Relaxed surfaces of Ca2BiF (P4/nmm)

Miller indices refer to the conventional cell with roughly a = 4.8 Å, c = 8.4 Å. A slab's termination, or an adsorbate's site, needn't be the most stable one. Unless it was free, the lattice is the bulk crystal's, which may come from another functional.

A (001) slab (4 Bi, 8 Ca and 4 F atoms), relaxed in r2SCAN+rVV10:
16
Lattice="4.6512 0 0 0 4.6512 0 0 0 30.0198" pbc="T T F"
Ca 3.488 3.488 7.588
Bi 1.163 1.163 8.026
F 3.488 3.488 9.88
Ca 3.488 1.163 10.6
Ca 1.163 3.488 10.6
F 1.163 1.163 11.326
Bi 3.488 3.488 13.103
Ca 1.163 1.163 13.686
Ca 3.488 3.488 16.334
Bi 1.163 1.163 16.916
F 3.488 3.488 18.694
Ca 3.488 1.163 19.42
Ca 1.163 3.488 19.42
F 1.163 1.163 20.14
Bi 3.488 3.488 21.994
Ca 1.163 1.163 22.432
